Relaxed surfaces of CuRh2Bi6 (Cm)

Miller indices refer to the conventional cell with roughly a = 6.6 Å, b = 11.5 Å, c = 6.1 Å, beta = 91.0°. A slab's termination, or an adsorbate's site, needn't be the most stable one. Unless it was free, the lattice is the bulk crystal's, which may come from another functional.

A (001) slab (12 Bi, 2 Cu and 4 Rh atoms), relaxed in RPBE with the first 10 atoms held:
18
Lattice="6.5624 0 0 3.2812 5.8835 0 0 0 24.5768" pbc="T T F"
Bi 6.53 0 5.99
Bi 3.212 1.975 6.952
Bi 6.493 3.908 6.952
Rh 5.731 1.488 8.115
Rh 9.012 4.395 8.115
Cu 1.577 0 8.204
Bi 4.087 0 9.784
Bi 1.313 2.315 9.764
Bi 4.594 3.568 9.764
Bi 6.456 0 12.293
Bi 3.192 1.981 13.263
Bi 6.473 3.903 13.263
Cu 1.541 0 14.519
Rh 5.697 1.485 14.456
Rh 8.978 4.399 14.456
Bi 3.988 0 16.057
Bi 7.844 2.327 16.065
Bi 4.563 3.556 16.065

A (001) slab with O added as an adsorbate (12 Bi, 2 Cu, 1 O and 4 Rh atoms), relaxed in RPBE with the first 12 atoms held:
19
Lattice="6.5624 0 0 3.2812 5.8835 0 0 0 24.5768" pbc="T T F"
Bi 4.058 0 6.047
Bi 1.365 2.316 6.043
Bi 4.646 3.567 6.043
Cu 1.619 0 7.614
Rh 5.772 1.494 7.636
Rh 2.491 4.389 7.636
Bi 3.275 1.977 8.867
Bi 6.556 3.906 8.867
Bi 6.456 0 9.784
Bi 4.087 0 12.293
Bi 1.313 2.315 12.312
Bi 4.594 3.568 12.312
Cu 1.619 0.054 13.8
Rh 8.999 4.402 13.902
Rh 5.809 1.445 14.035
Bi 3.363 1.97 15.089
Bi 6.867 3.518 15.544
O 5.531 5.307 15.694
Bi 3.33 5.595 16.138

A (001) slab with O added as an adsorbate (12 Bi, 2 Cu, 1 O and 4 Rh atoms), relaxed in RPBE with the first 12 atoms held:
19
Lattice="6.5624 0 0 3.2812 5.8835 0 0 0 24.5768" pbc="T T F"
Bi 4.058 0 6.047
Bi 1.365 2.316 6.043
Bi 4.646 3.567 6.043
Cu 1.619 0 7.614
Rh 5.772 1.494 7.636
Rh 2.491 4.389 7.636
Bi 3.275 1.977 8.867
Bi 6.556 3.906 8.867
Bi 6.456 0 9.784
Bi 4.087 0 12.293
Bi 1.313 2.315 12.312
Bi 4.594 3.568 12.312
Cu 1.499 0.031 13.92
Rh 2.494 4.443 13.913
Rh 5.713 1.467 14.055
Bi 3.201 2.01 15.088
Bi 6.565 4.076 15.171
Bi 9.409 5.763 16.31
O 7.538 4.913 16.945

A (001) slab with O added as an adsorbate (12 Bi, 2 Cu, 1 O and 4 Rh atoms), relaxed in RPBE with the first 10 atoms held:
19
Lattice="6.5624 0 0 3.2812 5.8835 0 0 0 24.5768" pbc="T T F"
Bi 6.53 0 5.99
Bi 3.212 1.975 6.952
Bi 6.493 3.908 6.952
Rh 5.731 1.488 8.115
Rh 9.012 4.395 8.115
Cu 1.577 0 8.204
Bi 4.087 0 9.784
Bi 1.313 2.315 9.764
Bi 4.594 3.568 9.764
Bi 6.456 0 12.293
Bi 3.361 1.974 13.213
Bi 6.642 3.909 13.213
Cu 1.655 0 14.337
Rh 5.815 1.489 14.471
Rh 2.534 4.395 14.471
Bi 1.426 2.243 16.068
Bi 4.708 3.641 16.068
O 2.515 0 16.23
Bi 4.753 0 16.492

A (001) slab (12 Bi, 2 Cu and 4 Rh atoms), relaxed in RPBE with the first 12 atoms held:
18
Lattice="6.5624 0 0 3.2812 5.8835 0 0 0 24.5768" pbc="T T F"
Bi 4.058 0 6.047
Bi 1.365 2.316 6.043
Bi 4.646 3.567 6.043
Cu 1.619 0 7.614
Rh 5.772 1.494 7.636
Rh 2.491 4.389 7.636
Bi 3.275 1.977 8.867
Bi 6.556 3.906 8.867
Bi 6.456 0 9.784
Bi 4.087 0 12.293
Bi 1.313 2.315 12.312
Bi 4.594 3.568 12.312
Cu 1.579 0.001 13.867
Rh 5.735 1.486 13.958
Rh 2.454 4.4 13.958
Bi 3.21 1.979 15.127
Bi 6.492 3.907 15.126
Bi 6.55 0.002 16.086

A (001) slab with OH added as an adsorbate (12 Bi, 2 Cu, 1 H, 1 O and 4 Rh atoms), relaxed in RPBE with the first 10 atoms held:
20
Lattice="6.5624 0 0 3.2812 5.8835 0 0 0 24.5768" pbc="T T F"
Bi 6.53 0 5.99
Bi 3.212 1.975 6.952
Bi 6.493 3.908 6.952
Rh 5.731 1.488 8.115
Rh 9.012 4.395 8.115
Cu 1.577 0 8.204
Bi 4.087 0 9.784
Bi 1.313 2.315 9.764
Bi 4.594 3.568 9.764
Bi 6.456 0 12.293
Bi 3.394 1.932 13.411
Bi 6.675 3.951 13.411
Cu 1.674 0 14.458
Rh 5.931 1.484 14.496
Rh 2.65 4.4 14.496
Bi 1.565 2.24 16.115
Bi 4.846 3.643 16.115
Bi 4.735 0 16.469
O 6.392 0 17.943
H 6.018 0 18.841

A (001) slab with OH added as an adsorbate (12 Bi, 2 Cu, 1 H, 1 O and 4 Rh atoms), relaxed in RPBE with the first 12 atoms held:
20
Lattice="6.5624 0 0 3.2812 5.8835 0 0 0 24.5768" pbc="T T F"
Bi 4.058 0 6.047
Bi 1.365 2.316 6.043
Bi 4.646 3.567 6.043
Cu 1.619 0 7.614
Rh 5.772 1.494 7.636
Rh 2.491 4.389 7.636
Bi 3.275 1.977 8.867
Bi 6.556 3.906 8.867
Bi 6.456 0 9.784
Bi 4.087 0 12.293
Bi 1.313 2.315 12.312
Bi 4.594 3.568 12.312
Cu 4.78 5.881 13.811
Rh 5.718 1.462 13.991
Rh 8.994 4.423 14.006
Bi 3.177 1.935 15.071
Bi 6.454 3.935 15.073
Bi 6.35 0.015 16.235
O 4.28 0.109 17.158
H 4.363 0.168 18.125

A (001) slab with OH added as an adsorbate (12 Bi, 2 Cu, 1 H, 1 O and 4 Rh atoms), relaxed in RPBE with the first 12 atoms held:
20
Lattice="6.5624 0 0 3.2812 5.8835 0 0 0 24.5768" pbc="T T F"
Bi 4.058 0 6.047
Bi 1.365 2.316 6.043
Bi 4.646 3.567 6.043
Cu 1.619 0 7.614
Rh 5.772 1.494 7.636
Rh 2.491 4.389 7.636
Bi 3.275 1.977 8.867
Bi 6.556 3.906 8.867
Bi 6.456 0 9.784
Bi 4.087 0 12.293
Bi 1.313 2.315 12.312
Bi 4.594 3.568 12.312
Cu 4.784 5.867 13.843
Rh 5.736 1.469 13.957
Rh 8.981 4.42 14.058
Bi 3.209 1.89 15.094
Bi 6.451 3.9 15.092
Bi 6.357 0.103 16.225
O 4.408 1.013 17.174
H 3.944 0.433 17.804
